Relaxed structures from a DFT study of one Ca atom on free-standing pristine monolayer 1H-MoTe2

They can include metastable forms and reference structures, such as a clean host or a free molecule. Learned potentials proposed many of the starting structures, and made any amorphous part.

A slab (CaMo21Te42), relaxed in r2SCAN+rVV10:
64
Lattice="15.928 3.0653 0 -10.6187 12.2614 0 0 0 18" pbc="T T F"
Te 7.072 4.066 6.148
Te 10.598 4.079 6.143
Te 14.097 4.067 6.107
Te 5.305 7.148 6.149
Te 8.834 7.143 6.147
Te -1.773 7.151 6.148
Te 1.768 7.17 6.127
Te 0.012 10.218 6.146
Te -5.255 13.26 6.104
Te -1.758 13.276 6.143
Te 1.767 1.062 6.25
Te -0.007 4.085 6.164
Te 3.531 4.083 6.166
Te -5.319 7.148 6.154
Te 12.375 7.136 6.153
Te -7.087 10.237 6.199
Te -3.533 10.217 6.157
Te 3.555 10.222 6.154
Te 7.08 10.216 6.152
Te 1.775 13.282 6.155
Te 5.323 13.306 6.198
Mo 7.09 2.012 7.949
Mo -1.791 5.113 7.941
Mo 5.319 5.108 7.941
Mo 8.834 5.096 7.941
Mo 12.365 5.078 7.949
Mo 1.761 5.171 7.947
Mo -3.543 8.172 7.947
Mo 0.01 8.178 7.941
Mo 3.526 8.174 7.943
Mo 7.073 8.174 7.948
Mo 10.606 8.162 7.941
Mo -1.752 11.239 7.944
Mo 1.78 11.238 7.949
Mo -0.004 14.3 7.944
Mo -0.184 2.031 7.955
Mo 3.719 2.026 7.955
Mo -8.847 11.231 8.014
Mo 5.324 11.218 7.961
Mo 8.84 11.213 7.96
Mo -5.272 11.275 7.961
Mo 3.508 14.342 7.961
Te 1.767 1.148 9.674
Te -0.017 4.11 9.728
Te 3.543 4.109 9.726
Te 7.075 4.074 9.736
Te 10.589 4.079 9.743
Te -5.3 7.127 9.742
Te 5.302 7.143 9.735
Te 8.84 7.137 9.736
Te 12.374 7.142 9.732
Te -1.769 7.15 9.735
Te -7.017 10.195 9.742
Te -3.507 10.209 9.741
Te 0.01 10.213 9.74
Te 3.537 10.201 9.745
Te -1.753 13.274 9.745
Te 1.749 13.277 9.745
Te 5.253 13.265 9.745
Te 14.082 4.081 9.81
Te 1.764 7.174 9.758
Te 7.08 10.19 9.763
Te -5.24 13.272 9.812
Ca -8.84 11.366 11.896

A slab (CaMo21Te42), relaxed in r2SCAN+rVV10:
64
Lattice="15.928 3.0653 0 -10.6187 12.2614 0 0 0 18" pbc="T T F"
Te 1.768 1.02 6.136
Te 5.309 1.022 6.093
Te -3.535 4.084 6.088
Te 0.002 4.134 6.069
Te 3.534 4.102 6.098
Te 7.076 4.087 6.084
Te 10.622 4.08 6.087
Te 8.856 7.146 6.093
Te -5.313 7.154 6.095
Te -1.782 7.152 6.104
Te 1.767 7.164 6.091
Te 5.309 7.161 6.087
Te -7.069 10.214 6.095
Te -3.545 10.222 6.098
Te -0.011 10.209 6.095
Te 3.526 10.222 6.097
Te 7.083 10.217 6.092
Te -1.77 13.284 6.103
Te 1.733 13.254 6.066
Te 5.314 13.285 6.137
Te 14.197 4.06 6.177
Mo 7.074 2.048 7.887
Mo 3.574 2.067 7.89
Mo 0.051 2.187 7.916
Mo -1.771 5.104 7.899
Mo 1.757 5.135 7.898
Mo 5.314 5.121 7.883
Mo 8.848 5.093 7.884
Mo 12.344 5.13 7.89
Mo -7.076 8.177 7.899
Mo -3.551 8.181 7.893
Mo -0.006 8.172 7.893
Mo 3.534 8.179 7.887
Mo 7.085 8.173 7.883
Mo 10.629 8.176 7.888
Mo -8.785 11.206 7.925
Mo -5.311 11.238 7.901
Mo -1.772 11.233 7.894
Mo 1.742 11.238 7.901
Mo 5.309 11.198 7.89
Mo 3.44 14.181 7.916
Mo 0.008 14.304 7.897
Te 14.158 4.083 9.615
Te 1.806 1.046 9.677
Te 5.326 1.029 9.693
Te 3.55 4.115 9.681
Te 7.075 4.091 9.681
Te 10.602 4.087 9.694
Te 0.003 4.162 9.744
Te -5.309 7.146 9.689
Te 8.852 7.144 9.674
Te -1.783 7.158 9.685
Te 1.771 7.17 9.692
Te 5.313 7.159 9.678
Te 12.38 7.159 9.696
Te -7.041 10.195 9.723
Te -3.537 10.219 9.693
Te -0.016 10.204 9.695
Te 3.524 10.204 9.688
Te 7.086 10.196 9.689
Te 1.706 13.242 9.748
Te 5.312 13.239 9.678
Te -1.778 13.285 9.68
Ca 15.891 3.085 11.934

A slab (CaMo21Te42), relaxed in r2SCAN+rVV10:
64
Lattice="15.928 3.0653 0 -10.6187 12.2614 0 0 0 18" pbc="T T F"
Te -0.04 4.134 6.112
Te -7.061 10.157 6.115
Te 1.726 13.261 6.14
Te 3.495 4.055 6.214
Te 7.047 4.073 6.168
Te 10.594 4.072 6.163
Te 14.139 4.071 6.184
Te -5.323 7.123 6.156
Te 1.737 7.148 6.166
Te 5.286 7.132 6.167
Te 8.832 7.129 6.161
Te 12.379 7.143 6.16
Te -1.799 7.151 6.155
Te -3.569 10.206 6.165
Te -0.035 10.216 6.157
Te 3.513 10.204 6.16
Te 7.07 10.199 6.165
Te -5.367 13.267 6.214
Te -1.81 13.282 6.167
Te 5.289 13.267 6.182
Te 1.703 0.984 6.263
Mo 3.509 2.03 8.028
Mo 7.064 2.051 7.977
Mo -0.097 2.204 7.97
Mo -1.778 5.119 7.962
Mo 1.681 5.115 7.969
Mo 5.306 5.103 7.975
Mo 8.82 5.089 7.962
Mo 12.353 5.106 7.955
Mo -3.562 8.158 7.955
Mo -0.037 8.178 7.954
Mo 3.513 8.16 7.959
Mo 7.064 8.155 7.955
Mo 10.607 8.153 7.954
Mo -8.763 11.075 7.971
Mo -5.356 11.167 7.97
Mo -1.802 11.236 7.96
Mo 1.733 11.234 7.953
Mo 5.287 11.204 7.954
Mo 8.855 11.221 7.962
Mo -0.023 14.281 7.957
Mo 3.459 14.252 7.961
Te 1.631 0.943 9.686
Te 14.11 4.07 9.737
Te 8.836 7.138 9.75
Te 12.37 7.143 9.75
Te 3.51 10.207 9.748
Te 7.065 10.196 9.746
Te 5.273 13.243 9.739
Te -0.056 4.146 9.829
Te 3.493 4.142 9.752
Te 7.07 4.087 9.778
Te 10.6 4.072 9.75
Te -5.317 7.117 9.754
Te -1.799 7.158 9.756
Te 1.73 7.172 9.752
Te 5.294 7.161 9.756
Te -7.06 10.136 9.827
Te -3.551 10.187 9.755
Te -0.03 10.215 9.752
Te -5.295 13.223 9.756
Te -1.782 13.273 9.76
Te 1.724 13.255 9.773
Ca 3.411 1.982 11.888

A slab (CaMo21Te42), relaxed in r2SCAN+rVV10:
64
Lattice="15.928 3.0653 0 -10.6187 12.2614 0 0 0 18" pbc="T T F"
Te 1.631 1.277 6.238
Te 3.511 4.263 6.21
Te -6.921 9.974 6.248
Te -3.406 10.137 6.221
Te 7.016 4.042 6.333
Te -0.045 4.199 6.266
Te -5.239 7.028 6.287
Te 12.398 7.074 6.343
Te -1.757 7.153 6.319
Te 1.755 7.233 6.329
Te -1.829 13.261 6.339
Te 10.577 4.032 6.365
Te 14.113 3.99 6.401
Te 8.826 7.116 6.358
Te 5.291 7.187 6.355
Te 7.001 10.218 6.4
Te 0.052 10.264 6.38
Te 3.597 10.311 6.44
Te -5.508 13.182 6.363
Te 1.823 13.293 6.444
Te 5.786 13.551 7.026
Mo -7.587 11.976 7.972
Mo 6.971 1.982 8.11
Mo -0.181 2.244 8.107
Mo 3.391 2.37 8.064
Mo -1.773 5.131 8.124
Mo 5.254 5.111 8.122
Mo 8.788 5.056 8.137
Mo 1.749 5.165 8.107
Mo 10.655 8.111 8.133
Mo -3.519 8.156 8.113
Mo -0.025 8.194 8.139
Mo -5.103 10.978 8.072
Mo 8.93 10.981 8.115
Mo -1.796 11.217 8.138
Mo 12.346 5.06 8.165
Mo 3.507 8.19 8.162
Mo 7.065 8.15 8.161
Mo 1.787 11.257 8.229
Mo -0.077 14.252 8.169
Mo 5.319 11.186 8.338
Mo 3.482 14.309 8.332
Te 1.608 1.16 9.766
Te -7.041 10.017 9.764
Te -5.552 13.163 9.759
Te 6.997 4.023 9.907
Te 10.55 4.048 9.945
Te -5.228 7.05 9.95
Te -1.778 7.148 9.929
Te 5.29 7.141 9.936
Te 8.85 7.096 9.923
Te 12.397 7.119 9.934
Te 1.73 7.179 9.936
Te -1.889 13.256 9.933
Te 14.106 4.143 9.999
Te -0.026 4.197 9.954
Te 3.491 4.213 9.98
Te -3.47 10.137 9.989
Te 7.129 10.126 10.009
Te -0.023 10.22 9.957
Te 3.495 10.155 10.047
Te 1.653 13.28 10.044
Te 5.059 13.139 10.374
Ca -8.672 11.344 11.79

A slab (CaMo21Te42), relaxed in r2SCAN+rVV10:
64
Lattice="15.928 3.0653 0 -10.6187 12.2614 0 0 0 18" pbc="T T F"
Te 4.832 13.05 6.929
Te 3.549 4.28 7.081
Te -3.362 10.107 7.084
Te 3.397 10.1 7.142
Te 5.298 1.026 7.248
Te 1.759 1.142 7.224
Te 14.134 4.012 7.237
Te -0.005 4.101 7.163
Te 7.06 4.119 7.207
Te 10.573 4.081 7.207
Te -5.242 7.092 7.168
Te -1.77 7.081 7.197
Te 1.714 7.134 7.195
Te 12.392 7.097 7.201
Te 5.316 7.205 7.205
Te 8.841 7.184 7.212
Te -6.876 10.139 7.191
Te -0.021 10.17 7.188
Te 1.58 13.227 7.181
Te -1.836 13.259 7.186
Te 7.025 10.296 7.252
Mo -0.077 2.147 9
Mo 7.086 2.072 9
Mo 3.522 2.482 9
Mo -1.756 5.053 9
Mo 1.76 5.106 9
Mo 8.821 5.135 9
Mo 12.362 5.068 9
Mo 5.285 5.162 9
Mo -6.95 8.061 9
Mo -3.495 8.142 9
Mo -0.045 8.142 9
Mo 3.472 8.128 9
Mo 7.07 8.221 9
Mo 10.657 8.158 9
Mo -4.91 11.019 9
Mo 5.035 11.088 9
Mo -1.761 11.202 9
Mo 1.703 11.179 9
Mo -7.166 12.207 9
Ca 6.588 13.746 9
Mo 3.299 14.193 9
Mo -0.123 14.279 9
Te 7.025 10.296 10.749
Te 5.298 1.026 10.752
Te 1.759 1.142 10.776
Te 14.134 4.012 10.763
Te -0.005 4.101 10.838
Te 7.06 4.119 10.793
Te 10.573 4.081 10.793
Te -5.242 7.092 10.832
Te -1.77 7.081 10.803
Te 1.714 7.134 10.805
Te 12.392 7.097 10.799
Te 5.316 7.205 10.796
Te 8.841 7.184 10.788
Te -6.876 10.139 10.81
Te -0.021 10.17 10.812
Te 1.58 13.227 10.82
Te -1.836 13.259 10.814
Te 3.549 4.28 10.92
Te -3.362 10.107 10.917
Te 3.397 10.1 10.859
Te 4.833 13.05 11.071
